Relaxed crystal structures

CaHfN2 (R-3m), relaxed in HSE06:
{"group": "R-3m", "cell": {"a": 3.279, "c": 16.748}, "sites": [["Ca", "3a", 0, 0, 0], ["Hf", "3b", 0, 0, 0.5], ["N", "6c", 0, 0, 0.2376]]}

ThSnN (P4/nmm), relaxed in HSE06:
{"group": "P4/nmm", "origin": 2, "cell": {"a": 4.076, "c": 8.297}, "sites": [["Th", "2c", 0.25, 0.25, 0.1361], ["Sn", "2c", 0.25, 0.25, 0.5724], ["N", "2a", 0.75, 0.25, 0]]}

Y3InN2 (P63/mmc), relaxed in HSE06:
{"group": "P6_3/mmc", "cell": {"a": 3.494, "c": 21.393}, "sites": [["Y", "2a", 0, 0, 0], ["Y", "4f", "1/3", "2/3", 0.1267], ["In", "2b", 0, 0, 0.25], ["N", "4f", "1/3", "2/3", 0.5679]]}

Ca2ZnN2 (I4/mmm), relaxed in HSE06:
{"group": "I4/mmm", "cell": {"a": 3.571, "c": 12.594}, "sites": [["Ca", "4e", 0, 0, 0.3356], ["Zn", "2a", 0, 0, 0], ["N", "4e", 0, 0, 0.145]]}

Ca2ZnN2 (I4/mmm), relaxed in HSEsol:
{"group": "I4/mmm", "cell": {"a": 3.537, "c": 12.485}, "sites": [["Ca", "4e", 0, 0, 0.3358], ["Zn", "2a", 0, 0, 0], ["N", "4e", 0, 0, 0.1451]]}

Nb3N2 (R-3c), relaxed in HSE06:
{"group": "R-3c", "cell": {"a": 5.229, "c": 15.453}, "sites": [["Nb", "18e", 0.3258, 0, 0.25], ["N", "12c", 0, 0, 0.1602]]}

Nb3N2 (Immm), relaxed in HSE06:
{"group": "Immm", "cell": {"a": 3.026, "b": 9.179, "c": 4.376}, "sites": [["Nb", "2c", 0.5, 0.5, 0], ["Nb", "4h", 0, 0.3366, 0.5], ["N", "4g", 0, 0.3334, 0]]}
